Relaxed structures: F-43m CdTe(100) on Cmce Ba5Sb4(100)

4 cells of CdTe(100) on 1 of Ba5Sb4(100), with [01-1] along [010]; the film is strained by −1.3% and −1.8% in the plane and +2.3% along its normal. The learned potential PET-MAD placed the film on the substrate, for up to three pairs of terminations. DFT then relaxed up to 6 Å on each side of the interface, with the rest of the substrate held and the rest of the film rigid, and the same atoms of each slab alone.

The interface (30 Ba, 28 Cd, 24 Sb and 28 Te atoms), relaxed in r2SCAN+rVV10:
110
Lattice="9.0642 0 0 0 9.1066 0 0 0 64" pbc="T T F"
Sb 9.062 -0.001 7.468
Sb 4.533 4.553 7.471
Ba 2.857 1.688 8.36
Ba 7.39 2.866 8.367
Ba 1.677 6.245 8.361
Ba 6.205 7.418 8.367
Sb 5.549 1.024 10.865
Sb 1.018 3.528 10.863
Sb 8.053 5.58 10.865
Sb 3.52 8.085 10.87
Ba 4.533 4.554 10.958
Ba 9.063 9.105 10.957
Ba 2.992 1.511 13.505
Ba 7.524 3.042 13.505
Ba 1.54 6.064 13.505
Ba 6.072 7.596 13.505
Sb 0 0 14.441
Sb 4.532 4.553 14.441
Sb 4.532 0 16.271
Sb 0 4.553 16.271
Ba 7.524 1.511 17.206
Ba 2.992 3.042 17.206
Ba 6.072 6.064 17.206
Ba 1.54 7.596 17.206
Ba 4.532 0 19.809
Sb 1.024 1.03 19.809
Sb 5.556 3.524 19.809
Ba 0 4.553 19.809
Sb 3.509 5.583 19.809
Sb 8.041 8.077 19.809
Ba 7.524 1.511 22.411
Ba 2.992 3.042 22.411
Ba 6.072 6.064 22.411
Ba 1.54 7.596 22.411
Sb 4.532 0 23.347
Sb 0 4.553 23.347
Sb 0 0 25.177
Sb 4.532 4.553 25.177
Ba 2.992 1.511 26.112
Ba 7.524 3.042 26.112
Ba 1.54 6.064 26.112
Ba 6.072 7.596 26.112
Ba 9.049 0.037 28.634
Ba 4.511 4.522 28.634
Sb 3.514 8.07 28.648
Sb 5.553 0.984 28.668
Sb 1.013 3.571 28.675
Sb 8.039 5.59 28.658
Ba 1.91 6.643 31.425
Ba 6.434 7.066 31.412
Ba 6.778 2.42 31.629
Ba 2.224 2.197 31.667
Sb 4.385 4.623 32.607
Sb 8.909 9.08 32.607
Te 4.36 0.014 33.014
Te 8.898 4.59 33.027
Cd 6.825 0.03 34.548
Cd 2.307 4.578 34.557
Cd 6.44 4.652 34.559
Cd 1.905 9.052 34.558
Te 2.102 2.271 36.171
Te 6.635 2.329 36.173
Te 2.115 6.823 36.232
Te 6.646 6.889 36.226
Cd 4.368 2.287 37.848
Cd 8.901 2.317 37.848
Cd 8.909 6.842 37.881
Cd 4.383 6.868 37.882
Te 4.372 0.025 39.523
Te 8.904 0.025 39.523
Te 4.372 4.578 39.523
Te 8.904 4.578 39.523
Cd 2.106 0.025 41.2
Cd 6.638 0.025 41.2
Cd 2.106 4.579 41.2
Cd 6.638 4.579 41.2
Te 2.106 2.302 42.863
Te 6.638 2.302 42.863
Te 2.106 6.855 42.863
Te 6.638 6.855 42.863
Cd 4.372 2.302 44.539
Cd 8.905 2.302 44.539
Cd 4.372 6.855 44.539
Cd 8.905 6.855 44.539
Te 4.372 0.025 46.202
Te 8.904 0.025 46.202
Te 4.372 4.578 46.202
Te 8.904 4.578 46.202
Cd 2.106 0.025 47.879
Cd 6.638 0.025 47.879
Cd 2.106 4.579 47.879
Cd 6.638 4.579 47.879
Te 2.106 2.302 49.541
Te 6.638 2.302 49.541
Te 2.106 6.855 49.541
Te 6.638 6.855 49.541
Cd 4.397 2.305 51.212
Cd 8.883 2.312 51.21
Cd 4.351 6.865 51.21
Cd 8.929 6.859 51.212
Te 4.377 0.03 52.895
Te 8.905 0.031 52.886
Te 4.373 4.584 52.886
Te 8.909 4.583 52.895
Cd 2.108 0.604 54.461
Cd 2.117 3.996 54.472
Cd 6.641 5.157 54.461
Cd 6.649 8.55 54.472
Te 2.083 2.291 56.542
Te 6.615 6.845 56.542

The strained slab of F-43m CdTe(100) alone (28 Cd and 28 Te atoms), relaxed in r2SCAN+rVV10:
56
Lattice="9.0642 0 0 0 9.1066 0 0 0 38.4" pbc="T T F"
Te 8.895 4.622 7.199
Te 4.368 9.044 7.202
Cd 2.68 0.02 9.272
Cd 6.051 0.04 9.277
Cd 1.514 4.589 9.275
Cd 7.208 4.603 9.272
Te 2.1 2.303 10.837
Te 6.63 2.318 10.842
Te 2.092 6.858 10.858
Te 6.626 6.867 10.857
Cd 4.364 2.323 12.53
Cd 8.899 2.283 12.527
Cd 4.359 6.837 12.534
Cd 8.89 6.876 12.536
Te 4.36 0.027 14.188
Te 8.892 0.027 14.188
Te 4.36 4.58 14.188
Te 8.892 4.58 14.188
Cd 2.094 0.027 15.864
Cd 6.627 0.027 15.864
Cd 2.094 4.58 15.864
Cd 6.627 4.58 15.864
Te 2.094 2.303 17.527
Te 6.626 2.303 17.527
Te 2.094 6.857 17.527
Te 6.626 6.857 17.527
Cd 4.36 2.304 19.204
Cd 8.893 2.304 19.204
Cd 4.36 6.857 19.204
Cd 8.893 6.857 19.204
Te 4.36 0.027 20.866
Te 8.892 0.027 20.866
Te 4.36 4.58 20.866
Te 8.892 4.58 20.866
Cd 2.094 0.027 22.543
Cd 6.627 0.027 22.543
Cd 2.094 4.58 22.543
Cd 6.627 4.58 22.543
Te 2.094 2.303 24.205
Te 6.626 2.303 24.205
Te 2.094 6.857 24.205
Te 6.626 6.857 24.205
Cd 4.385 2.307 25.876
Cd 8.871 2.313 25.874
Cd 4.339 6.867 25.874
Cd 8.917 6.86 25.876
Te 4.365 0.032 27.559
Te 8.893 0.033 27.55
Te 4.361 4.586 27.55
Te 8.897 4.585 27.559
Cd 2.096 0.605 29.125
Cd 2.105 3.998 29.136
Cd 6.629 5.159 29.125
Cd 6.638 8.551 29.136
Te 2.071 2.293 31.206
Te 6.604 6.846 31.206

The interface (30 Ba, 28 Cd, 24 Sb and 28 Te atoms), relaxed in r2SCAN+rVV10:
110
Lattice="9.0642 0 0 0 9.1066 0 0 0 61.44" pbc="T T F"
Sb 9.062 -0.001 6.941
Sb 4.533 4.553 6.945
Ba 2.857 1.688 7.833
Ba 7.39 2.866 7.84
Ba 1.677 6.245 7.835
Ba 6.205 7.418 7.84
Sb 5.549 1.024 10.339
Sb 1.018 3.528 10.336
Sb 8.053 5.58 10.338
Sb 3.52 8.085 10.343
Ba 4.533 4.554 10.431
Ba 9.063 9.105 10.43
Ba 2.992 1.511 12.978
Ba 7.524 3.042 12.978
Ba 1.54 6.064 12.978
Ba 6.072 7.596 12.978
Sb 0 0 13.914
Sb 4.532 4.553 13.914
Sb 4.532 0 15.744
Sb 0 4.553 15.744
Ba 7.524 1.511 16.679
Ba 2.992 3.042 16.679
Ba 6.072 6.064 16.679
Ba 1.54 7.596 16.679
Ba 4.532 0 19.282
Sb 1.024 1.03 19.282
Sb 5.556 3.524 19.282
Ba 0 4.553 19.282
Sb 3.509 5.583 19.282
Sb 8.041 8.077 19.282
Ba 7.524 1.511 21.884
Ba 2.992 3.042 21.884
Ba 6.072 6.064 21.884
Ba 1.54 7.596 21.884
Sb 4.532 0 22.82
Sb 0 4.553 22.82
Sb 0 0 24.65
Sb 4.532 4.553 24.65
Ba 2.992 1.511 25.585
Ba 7.524 3.042 25.585
Ba 1.54 6.064 25.585
Ba 6.072 7.596 25.585
Ba 4.513 4.603 28.077
Ba 9.051 9.059 28.077
Sb 5.544 1.045 28.236
Sb 1.01 3.513 28.24
Sb 8.038 5.551 28.254
Sb 3.507 8.114 28.252
Ba 2.873 1.653 30.82
Ba 7.401 2.899 30.817
Ba 1.446 6.059 31.016
Ba 5.987 7.594 30.994
Sb 4.474 4.606 31.336
Sb 9.008 9.058 31.335
Cd 5.723 4.66 33.767
Cd 1.187 9.024 33.771
Te 6.48 2.033 34.247
Te 1.946 2.547 34.244
Te 1.98 6.487 34.464
Te 6.508 7.2 34.456
Cd 4.195 2.312 35.958
Cd 8.728 2.272 35.963
Cd 8.754 6.791 36.128
Cd 4.227 6.898 36.131
Te 8.739 0.026 37.709
Te 4.177 0.093 37.712
Te 8.709 4.491 37.713
Te 4.208 4.554 37.709
Cd 1.925 0.014 39.378
Cd 6.457 0.014 39.378
Cd 1.925 4.568 39.378
Cd 6.457 4.568 39.378
Te 1.925 2.291 41.041
Te 6.457 2.291 41.041
Te 1.925 6.844 41.041
Te 6.457 6.844 41.041
Cd 4.191 2.291 42.718
Cd 8.723 2.291 42.718
Cd 4.191 6.844 42.718
Cd 8.723 6.844 42.718
Te 4.191 0.014 44.38
Te 8.723 0.014 44.38
Te 4.191 4.567 44.38
Te 8.723 4.567 44.38
Cd 1.925 0.014 46.057
Cd 6.457 0.014 46.057
Cd 1.925 4.568 46.057
Cd 6.457 4.568 46.057
Te 1.925 2.291 47.719
Te 6.457 2.291 47.719
Te 1.925 6.844 47.719
Te 6.457 6.844 47.719
Cd 4.191 2.291 49.396
Cd 8.723 2.291 49.396
Cd 4.191 6.844 49.396
Cd 8.723 6.844 49.396
Te 4.19 -0.001 51.051
Te 8.72 0.031 51.051
Te 4.188 4.584 51.051
Te 8.723 4.553 51.051
Cd 1.925 0.018 52.737
Cd 6.457 0.018 52.741
Cd 1.925 4.572 52.741
Cd 6.457 4.572 52.737
Te 2.278 2.293 54.447
Te 6.099 2.295 54.445
Te 1.567 6.849 54.445
Te 6.81 6.846 54.447
Cd 8.721 2.289 54.502
Cd 4.189 6.842 54.502

The strained slab of F-43m CdTe(100) alone (28 Cd and 28 Te atoms), relaxed in r2SCAN+rVV10:
56
Lattice="9.0642 0 0 0 9.1066 0 0 0 33.6" pbc="T T F"
Cd 1.896 0.02 6.668
Te 6.431 1.933 6.731
Te 1.898 2.661 6.733
Cd 6.428 4.573 6.668
Te 1.898 6.486 6.731
Te 6.429 7.214 6.733
Cd 4.165 2.295 8.445
Cd 8.696 2.295 8.446
Cd 4.163 6.848 8.446
Cd 8.697 6.848 8.445
Te 4.146 0.019 10.126
Te 8.715 0.018 10.126
Te 4.183 4.572 10.126
Te 8.678 4.572 10.126
Cd 1.898 0.02 11.793
Cd 6.43 0.02 11.793
Cd 1.898 4.573 11.793
Cd 6.43 4.573 11.793
Te 1.898 2.296 13.456
Te 6.43 2.296 13.456
Te 1.898 6.849 13.456
Te 6.43 6.849 13.456
Cd 4.164 2.296 15.133
Cd 8.696 2.296 15.133
Cd 4.164 6.85 15.133
Cd 8.696 6.85 15.133
Te 4.164 0.019 16.795
Te 8.696 0.019 16.795
Te 4.164 4.572 16.795
Te 8.696 4.572 16.795
Cd 1.898 0.02 18.472
Cd 6.43 0.02 18.472
Cd 1.898 4.573 18.472
Cd 6.43 4.573 18.472
Te 1.898 2.296 20.134
Te 6.43 2.296 20.134
Te 1.898 6.849 20.134
Te 6.43 6.849 20.134
Cd 4.164 2.296 21.811
Cd 8.696 2.296 21.811
Cd 4.164 6.85 21.811
Cd 8.696 6.85 21.811
Te 4.163 0.004 23.466
Te 8.693 0.036 23.466
Te 4.161 4.589 23.466
Te 8.696 4.558 23.466
Cd 1.898 0.023 25.152
Cd 6.43 0.023 25.156
Cd 1.898 4.577 25.156
Cd 6.43 4.577 25.152
Te 2.251 2.298 26.862
Te 6.072 2.3 26.86
Cd 8.694 2.294 26.917
Cd 4.162 6.848 26.917
Te 1.54 6.854 26.86
Te 6.783 6.851 26.862
